Relaxed structures: Fm-3m ZrO2(111) on P63/mmc WS2(0001)

3 cells of ZrO2(111) on 4 of WS2(0001), with [11-2] along [11-20]; the film is strained by +1.8% and +1.8% in the plane and −1.7% along its normal. The learned potential PET-MAD placed the film on the substrate, for up to three pairs of terminations. DFT then relaxed up to 6 Å on each side of the interface, with the rest of the substrate held and the rest of the film rigid, and the same atoms of each slab alone.

The strained slab of Fm-3m ZrO2(111) alone (42 O and 21 Zr atoms), relaxed in r2SCAN+rVV10:
63
Lattice="6.3348 0 0 -3.1674 5.4861 0 0 0 32" pbc="T T F"
O -0.407 1.006 6.651
O 2.758 2.651 6.653
O -0.567 4.57 6.654
Zr 1.65 0.913 7.364
Zr -1.517 2.741 7.365
Zr 1.65 4.569 7.497
O 3.807 0.837 8.121
O 0.638 2.817 8.122
O 3.673 4.571 8.121
O 1.651 0.913 9.484
O -1.518 2.743 9.485
O 1.65 4.57 9.606
Zr 3.759 0.919 10.237
Zr 0.592 2.735 10.239
Zr -2.565 4.57 10.238
O -0.45 0.933 10.942
O 2.717 2.723 10.943
O -0.483 4.571 10.943
O 3.762 0.914 12.417
O 0.595 2.743 12.417
O -2.573 4.572 12.417
Zr -0.46 0.915 13.126
Zr 2.707 2.743 13.126
Zr -0.46 4.572 13.126
O 1.651 0.914 13.834
O -1.517 2.743 13.834
O 1.651 4.571 13.834
O -0.461 0.914 15.301
O 2.706 2.743 15.301
O -0.461 4.572 15.301
Zr 1.651 0.915 16.01
Zr -1.516 2.743 16.01
Zr 1.651 4.572 16.01
O 3.763 0.914 16.719
O 0.595 2.743 16.719
O -2.572 4.571 16.719
O 1.651 0.914 18.186
O -1.517 2.743 18.186
O 1.651 4.572 18.186
Zr 3.763 0.915 18.894
Zr 0.596 2.743 18.894
Zr -2.572 4.572 18.894
O -0.461 0.914 19.603
O 2.707 2.743 19.603
O -0.461 4.571 19.603
O 3.764 0.912 21.075
O 0.596 2.741 21.075
O -2.571 4.57 21.075
Zr -0.466 0.914 21.777
Zr 2.702 2.743 21.777
Zr -0.466 4.571 21.777
O 1.653 0.912 22.498
O -1.515 2.741 22.498
O 1.653 4.569 22.498
O -0.459 0.913 23.899
O 2.709 2.742 23.899
O -0.459 4.571 23.899
Zr 1.649 0.906 24.611
Zr -1.518 2.735 24.611
Zr 1.649 4.564 24.611
O 3.767 0.916 25.367
O 0.599 2.745 25.367
O -2.568 4.574 25.367
